Relaxed surfaces of PoPbO3 (P21/c)

Miller indices refer to the conventional cell with roughly a = 6.0 Å, b = 8.2 Å, c = 7.5 Å, beta = 112.5°. A slab's termination, or an adsorbate's site, needn't be the most stable one. Unless it was free, the lattice is the bulk crystal's, which may come from another functional.

A (010) slab (24 O, 8 Pb and 8 Po atoms), relaxed in r2SCAN:
40
Lattice="6.1439 0 0 -3.1982 6.957 0 0 0 29.4566" pbc="T T F"
O -0.791 5.606 7.254
Po 0.899 4.581 7.461
Pb 4.949 1.542 8.126
O 2.005 6.147 8.063
O 2.85 3.424 8.455
O 0.899 1.12 9.019
Pb -2.123 5.669 9.106
O 0.272 3.867 9.242
O 3.792 1.264 9.998
Po 2.062 2.469 10.039
O 2.263 4.8 11.262
Po 0.469 5.783 11.41
Pb -0.6 1.859 12.205
O 1.717 0.069 12.409
O -0.554 4.296 12.351
O 3.48 2.45 13.044
O 1.174 6.691 13.095
Pb 3.545 4.89 13.242
Po 2.456 0.993 14.052
O 0.681 2.047 14.17
O -0.918 5.526 15.286
Po 0.857 4.472 15.405
Pb 5.144 1.412 16.214
O 2.774 3.213 16.362
O 1.881 5.928 16.413
O 0.118 3.547 17.048
O 1.045 0.818 17.105
Pb -2.199 5.337 17.252
Po 2.068 2.305 18.047
O 3.862 1.321 18.195
Po 0.462 5.948 19.417
O 2.193 4.742 19.458
O 1.871 0.388 20.215
Pb -0.524 2.191 20.35
O -0.7 4.598 20.437
O 1.251 6.903 21.001
Pb 3.35 5.021 21.331
O 3.605 2.669 21.394
Po 2.498 1.102 21.995
O 0.808 2.128 22.202
